Relaxed structures from a DFT study of the etch step *AlCl + *Cl → AlCl2(g) (the Al is an adatom, and takes Cl from the terrace) on RuAl(110) with 1.0 Cl per nm² on its terrace

They can include metastable forms and reference structures, such as a clean host or a free molecule. Learned potentials proposed many of the starting structures, and made any amorphous part.

A slab (Al33Cl2Ru32), relaxed in r2SCAN+rVV10 with the first 32 atoms held:
67
Lattice="11.9071 0 0 -5.9535 8.4196 0 0 0 22.5" pbc="T T F"
Al 1.488 0 6
Al 4.465 0 6
Al 7.442 0 6
Al 10.419 0 6
Ru 0 2.105 6
Ru 2.977 2.105 6
Ru 5.954 2.105 6
Ru 8.93 2.105 6
Al -1.488 4.21 6
Al 1.488 4.21 6
Al 4.465 4.21 6
Al 7.442 4.21 6
Ru -2.977 6.315 6
Ru 0 6.315 6
Ru 2.977 6.315 6
Ru 5.954 6.315 6
Ru 0 0 8.105
Ru 2.977 0 8.105
Ru 5.954 0 8.105
Ru 8.93 0 8.105
Al -1.488 2.105 8.105
Al 1.488 2.105 8.105
Al 4.465 2.105 8.105
Al 7.442 2.105 8.105
Ru -2.977 4.21 8.105
Ru 0 4.21 8.105
Ru 2.977 4.21 8.105
Ru 5.954 4.21 8.105
Al -4.465 6.315 8.105
Al -1.488 6.315 8.105
Al 1.488 6.315 8.105
Al 4.465 6.315 8.105
Al 1.482 4.213 10.147
Al 7.448 4.213 10.146
Al 1.476 0.002 10.193
Al 7.455 0.002 10.193
Al 10.418 0.021 10.231
Ru 0.003 2.108 10.187
Ru 2.983 2.095 10.191
Ru 5.947 2.094 10.192
Ru 8.927 2.109 10.187
Al -1.488 4.217 10.186
Al 4.465 4.203 10.223
Ru -2.981 6.319 10.201
Ru 0.004 6.32 10.201
Ru 2.986 6.324 10.21
Ru 5.944 6.324 10.21
Al -1.489 8.409 10.186
Al -1.489 2.194 12.248
Al 1.47 2.059 12.286
Al 4.465 2.101 12.262
Al 7.46 2.059 12.286
Ru 0.057 4.222 12.268
Ru 2.889 4.178 12.318
Ru 6.041 4.178 12.319
Ru 8.873 4.223 12.267
Al 4.465 6.212 12.274
Al -1.488 6.293 12.305
Al 1.514 6.348 12.316
Al 7.416 6.348 12.316
Ru -2.977 8.408 12.274
Ru 0.001 8.408 12.273
Ru -0.025 0.043 12.361
Ru 8.955 0.043 12.361
Al 4.464 4.174 14.182
Cl 4.465 7.727 14.206
Cl 4.464 4.116 16.272

A slab (Al33Cl2Ru32), relaxed in r2SCAN+rVV10 with the first 32 atoms held:
67
Lattice="11.9071 0 0 -5.9535 8.4196 0 0 0 22.5" pbc="T T F"
Al 1.488 0 6
Al 4.465 0 6
Al 7.442 0 6
Al 10.419 0 6
Ru 0 2.105 6
Ru 2.977 2.105 6
Ru 5.954 2.105 6
Ru 8.93 2.105 6
Al -1.488 4.21 6
Al 1.488 4.21 6
Al 4.465 4.21 6
Al 7.442 4.21 6
Ru -2.977 6.315 6
Ru 0 6.315 6
Ru 2.977 6.315 6
Ru 5.954 6.315 6
Ru 0 0 8.105
Ru 2.977 0 8.105
Ru 5.954 0 8.105
Ru 8.93 0 8.105
Al -1.488 2.105 8.105
Al 1.488 2.105 8.105
Al 4.465 2.105 8.105
Al 7.442 2.105 8.105
Ru -2.977 4.21 8.105
Ru 0 4.21 8.105
Ru 2.977 4.21 8.105
Ru 5.954 4.21 8.105
Al -4.465 6.315 8.105
Al -1.488 6.315 8.105
Al 1.488 6.315 8.105
Al 4.465 6.315 8.105
Al 7.453 4.205 10.145
Al 1.488 0.012 10.241
Al 10.431 0.007 10.178
Ru -0.004 2.107 10.185
Ru 2.982 2.1 10.194
Ru 5.954 2.091 10.193
Ru 8.928 2.102 10.189
Al -1.488 4.214 10.185
Al 1.479 4.216 10.156
Al 4.462 4.211 10.214
Ru -2.985 6.319 10.204
Ru -0.002 6.318 10.199
Ru 2.981 6.325 10.204
Ru 5.959 6.324 10.211
Al -1.502 8.411 10.184
Al 1.488 8.416 10.198
Ru 8.988 0.01 12.27
Al 7.443 2.026 12.301
Al -1.466 2.141 12.279
Al 1.479 2.137 12.25
Al 4.446 2.125 12.265
Ru 0.026 4.235 12.274
Ru 2.916 4.225 12.317
Ru 6.028 4.164 12.295
Ru 8.894 4.17 12.267
Al -1.512 6.278 12.293
Al 4.487 6.283 12.277
Al 7.436 6.253 12.301
Al 1.493 6.373 12.322
Ru -0.054 8.411 12.276
Ru -0.023 0.046 12.365
Ru 2.984 0.026 12.374
Al 4.506 4.218 14.182
Cl -4.489 7.742 14.19
Cl 4.484 4.202 16.273

A slab (Al33Cl2Ru32), relaxed in r2SCAN+rVV10 with the first 32 atoms held:
67
Lattice="11.9071 0 0 -5.9535 8.4196 0 0 0 22.5" pbc="T T F"
Al 1.488 0 6
Al 4.465 0 6
Al 7.442 0 6
Al 10.419 0 6
Ru 0 2.105 6
Ru 2.977 2.105 6
Ru 5.954 2.105 6
Ru 8.93 2.105 6
Al -1.488 4.21 6
Al 1.488 4.21 6
Al 4.465 4.21 6
Al 7.442 4.21 6
Ru -2.977 6.315 6
Ru 0 6.315 6
Ru 2.977 6.315 6
Ru 5.954 6.315 6
Ru 0 0 8.105
Ru 2.977 0 8.105
Ru 5.954 0 8.105
Ru 8.93 0 8.105
Al -1.488 2.105 8.105
Al 1.488 2.105 8.105
Al 4.465 2.105 8.105
Al 7.442 2.105 8.105
Ru -2.977 4.21 8.105
Ru 0 4.21 8.105
Ru 2.977 4.21 8.105
Ru 5.954 4.21 8.105
Al -4.465 6.315 8.105
Al -1.488 6.315 8.105
Al 1.488 6.315 8.105
Al 4.465 6.315 8.105
Al 1.489 0 10.19
Al 10.413 0.006 10.179
Ru 0.001 2.109 10.199
Ru 2.973 2.109 10.21
Ru 5.953 2.101 10.2
Ru 8.93 2.105 10.191
Al -1.482 4.213 10.192
Al 1.479 4.219 10.215
Al 4.448 4.209 10.232
Al 7.459 4.209 10.152
Ru -2.981 6.317 10.184
Ru -0.007 6.314 10.185
Ru 2.982 6.307 10.199
Ru 5.956 6.319 10.194
Al -1.488 8.418 10.179
Al 1.491 8.418 10.192
Al 1.484 6.389 12.248
Ru 5.922 0.004 12.278
Ru 8.957 0.019 12.282
Al 1.482 2.006 12.282
Al -1.484 2.129 12.283
Al 4.463 2.136 12.274
Al 7.444 2.085 12.315
Ru 0.015 4.25 12.342
Ru 6.022 4.213 12.294
Ru 8.909 4.205 12.262
Al -4.454 6.324 12.295
Al -1.483 6.279 12.274
Al 4.448 6.282 12.268
Ru -2.947 8.397 12.278
Ru 5.927 8.396 12.273
Ru 2.9 4.24 12.461
Cl 1.358 3.462 14.236
Al 4.627 4.251 14.227
Cl 4.562 4.181 16.314

A slab (Al33Cl2Ru32, net moment 0.9 μB), relaxed in r2SCAN+rVV10 with the first 32 atoms held:
67
Lattice="11.9071 0 0 -5.9535 8.4196 0 0 0 22.5" pbc="T T F"
Al 1.488 0 6
Al 4.465 0 6
Al 7.442 0 6
Al 10.419 0 6
Ru 0 2.105 6
Ru 2.977 2.105 6
Ru 5.954 2.105 6
Ru 8.93 2.105 6
Al -1.488 4.21 6
Al 1.488 4.21 6
Al 4.465 4.21 6
Al 7.442 4.21 6
Ru -2.977 6.315 6
Ru 0 6.315 6
Ru 2.977 6.315 6
Ru 5.954 6.315 6
Ru 0 0 8.105
Ru 2.977 0 8.105
Ru 5.954 0 8.105
Ru 8.93 0 8.105
Al -1.488 2.105 8.105
Al 1.488 2.105 8.105
Al 4.465 2.105 8.105
Al 7.442 2.105 8.105
Ru -2.977 4.21 8.105
Ru 0 4.21 8.105
Ru 2.977 4.21 8.105
Ru 5.954 4.21 8.105
Al -4.465 6.315 8.105
Al -1.488 6.315 8.105
Al 1.488 6.315 8.105
Al 4.465 6.315 8.105
Al 1.482 4.213 10.147
Al 7.448 4.213 10.147
Al 1.476 0.001 10.194
Al 7.455 0.001 10.193
Al 10.418 0.021 10.227
Ru 0.004 2.108 10.188
Ru 2.983 2.093 10.193
Ru 5.947 2.092 10.194
Ru 8.926 2.109 10.188
Al -1.488 4.216 10.186
Al 4.466 4.202 10.223
Ru -2.981 6.318 10.204
Ru 0.004 6.319 10.203
Ru 2.986 6.323 10.211
Ru 5.944 6.323 10.211
Al -1.489 8.409 10.181
Al -1.489 2.194 12.248
Al 1.471 2.057 12.286
Al 4.465 2.104 12.264
Al 7.46 2.059 12.286
Ru 0.059 4.221 12.27
Ru 2.888 4.179 12.319
Ru 6.042 4.179 12.32
Ru 8.872 4.222 12.268
Al 4.465 6.214 12.275
Al -1.488 6.288 12.307
Al 1.514 6.348 12.316
Al 7.416 6.349 12.317
Ru -2.971 8.406 12.279
Ru -0.004 8.407 12.279
Ru -0.027 0.044 12.359
Ru 8.956 0.045 12.359
Al 4.464 4.178 14.184
Cl 4.465 7.716 14.212
Cl 4.462 4.11 16.273

A slab (Al33Cl2Ru32, net moment 0.7 μB), relaxed in r2SCAN+rVV10 with the first 32 atoms held:
67
Lattice="11.9071 0 0 -5.9535 8.4196 0 0 0 22.5" pbc="T T F"
Al 1.488 0 6
Al 4.465 0 6
Al 7.442 0 6
Al 10.419 0 6
Ru 0 2.105 6
Ru 2.977 2.105 6
Ru 5.954 2.105 6
Ru 8.93 2.105 6
Al -1.488 4.21 6
Al 1.488 4.21 6
Al 4.465 4.21 6
Al 7.442 4.21 6
Ru -2.977 6.315 6
Ru 0 6.315 6
Ru 2.977 6.315 6
Ru 5.954 6.315 6
Ru 0 0 8.105
Ru 2.977 0 8.105
Ru 5.954 0 8.105
Ru 8.93 0 8.105
Al -1.488 2.105 8.105
Al 1.488 2.105 8.105
Al 4.465 2.105 8.105
Al 7.442 2.105 8.105
Ru -2.977 4.21 8.105
Ru 0 4.21 8.105
Ru 2.977 4.21 8.105
Ru 5.954 4.21 8.105
Al -4.465 6.315 8.105
Al -1.488 6.315 8.105
Al 1.488 6.315 8.105
Al 4.465 6.315 8.105
Al 4.482 4.21 10.144
Al 1.489 0.001 10.181
Al 7.442 0.001 10.185
Al 10.417 0.011 10.191
Ru 0.007 2.115 10.203
Ru 2.982 2.102 10.194
Ru 5.951 2.1 10.193
Ru 8.922 2.114 10.187
Al -1.48 4.214 10.214
Al 1.474 4.215 10.239
Al 7.431 4.21 10.195
Ru -2.985 6.309 10.19
Ru 0.001 6.306 10.201
Ru 2.986 6.317 10.196
Ru 5.951 6.321 10.189
Al -1.49 8.412 10.194
Al 1.505 6.297 12.248
Ru 0.022 0.008 12.282
Ru 8.914 0.024 12.287
Al 1.514 2.143 12.267
Al 4.465 2.052 12.305
Al 7.419 2.126 12.291
Al 10.409 2.088 12.255
Ru 3.051 4.2 12.31
Ru 5.881 4.206 12.282
Ru 8.906 4.207 12.279
Al -1.507 6.335 12.266
Al 7.418 6.283 12.285
Al 4.466 6.36 12.295
Ru -3.009 8.405 12.288
Ru 0.014 8.411 12.286
Ru -0.065 4.232 12.438
Al 1.773 4.378 14.356
Cl -0.293 3.794 14.928
Cl 2.666 5.089 16.127

A slab (Al33Cl2Ru32, net moment 0.8 μB), relaxed in r2SCAN+rVV10 with the first 32 atoms held:
67
Lattice="11.9071 0 0 -5.9535 8.4196 0 0 0 22.5" pbc="T T F"
Al 1.488 0 6
Al 4.465 0 6
Al 7.442 0 6
Al 10.419 0 6
Ru 0 2.105 6
Ru 2.977 2.105 6
Ru 5.954 2.105 6
Ru 8.93 2.105 6
Al -1.488 4.21 6
Al 1.488 4.21 6
Al 4.465 4.21 6
Al 7.442 4.21 6
Ru -2.977 6.315 6
Ru 0 6.315 6
Ru 2.977 6.315 6
Ru 5.954 6.315 6
Ru 0 0 8.105
Ru 2.977 0 8.105
Ru 5.954 0 8.105
Ru 8.93 0 8.105
Al -1.488 2.105 8.105
Al 1.488 2.105 8.105
Al 4.465 2.105 8.105
Al 7.442 2.105 8.105
Ru -2.977 4.21 8.105
Ru 0 4.21 8.105
Ru 2.977 4.21 8.105
Ru 5.954 4.21 8.105
Al -4.465 6.315 8.105
Al -1.488 6.315 8.105
Al 1.488 6.315 8.105
Al 4.465 6.315 8.105
Al 1.473 4.21 10.148
Al 4.465 0 10.184
Al 7.442 0.01 10.193
Al 10.419 0 10.184
Ru 0.002 2.1 10.19
Ru 2.97 2.1 10.196
Ru 5.948 2.117 10.202
Ru 8.939 2.111 10.187
Al -1.479 4.21 10.198
Al 4.476 4.21 10.238
Al 7.436 4.21 10.213
Ru -2.968 6.308 10.187
Ru 0.002 6.32 10.19
Ru 2.97 6.319 10.196
Ru 5.949 6.303 10.202
Al -4.465 8.41 10.193
Ru 5.934 0.007 12.283
Ru 8.953 0.017 12.287
Al -1.467 2.13 12.287
Al 1.487 2.059 12.297
Al 4.446 2.132 12.261
Al 7.456 2.08 12.256
Ru -2.955 4.209 12.28
Ru 0.068 4.209 12.281
Ru 2.908 4.209 12.31
Al -4.45 6.339 12.257
Al -1.467 6.288 12.287
Al 4.446 6.288 12.261
Al 1.487 6.36 12.296
Ru -2.952 8.403 12.287
Ru 5.935 8.412 12.283
Ru 6.027 4.211 12.44
Al 4.198 4.217 14.357
Cl 6.342 4.192 14.946
Cl 3.12 4.243 16.165

A slab (Al33Cl2Ru32, net moment 0.6 μB), relaxed in r2SCAN+rVV10 with the first 32 atoms held:
67
Lattice="11.9071 0 0 -5.9535 8.4196 0 0 0 22.5" pbc="T T F"
Al 1.488 0 6
Al 4.465 0 6
Al 7.442 0 6
Al 10.419 0 6
Ru 0 2.105 6
Ru 2.977 2.105 6
Ru 5.954 2.105 6
Ru 8.93 2.105 6
Al -1.488 4.21 6
Al 1.488 4.21 6
Al 4.465 4.21 6
Al 7.442 4.21 6
Ru -2.977 6.315 6
Ru 0 6.315 6
Ru 2.977 6.315 6
Ru 5.954 6.315 6
Ru 0 0 8.105
Ru 2.977 0 8.105
Ru 5.954 0 8.105
Ru 8.93 0 8.105
Al -1.488 2.105 8.105
Al 1.488 2.105 8.105
Al 4.465 2.105 8.105
Al 7.442 2.105 8.105
Ru -2.977 4.21 8.105
Ru 0 4.21 8.105
Ru 2.977 4.21 8.105
Ru 5.954 4.21 8.105
Al -4.465 6.315 8.105
Al -1.488 6.315 8.105
Al 1.488 6.315 8.105
Al 4.465 6.315 8.105
Al 1.489 0 10.183
Al 4.464 0 10.183
Al 7.456 0.007 10.213
Al 10.404 0.008 10.213
Ru 0.002 2.099 10.199
Ru 2.977 2.097 10.207
Ru 5.951 2.098 10.199
Ru 8.93 2.103 10.204
Al -1.483 4.206 10.187
Al 1.474 4.209 10.184
Al 4.48 4.209 10.184
Al 7.436 4.206 10.188
Ru -2.977 6.313 10.201
Ru -0.01 6.321 10.187
Ru 2.976 6.324 10.187
Ru 5.963 6.321 10.187
Al 1.478 6.303 12.233
Al 4.475 6.304 12.231
Ru 0.025 0.001 12.278
Ru 5.929 0.001 12.278
Al 1.497 2.13 12.305
Al 4.456 2.13 12.305
Al 7.44 2.099 12.28
Al 10.42 2.098 12.28
Ru -0.013 4.209 12.313
Ru 2.976 4.238 12.315
Ru 5.966 4.21 12.313
Ru 8.931 4.204 12.281
Al -1.489 6.305 12.295
Al 7.442 6.305 12.295
Ru -2.977 8.417 12.284
Ru 8.93 0.008 12.387
Al 2.983 5.19 14.5
Cl 2.978 7.472 14.757
Cl 2.991 4.45 16.461
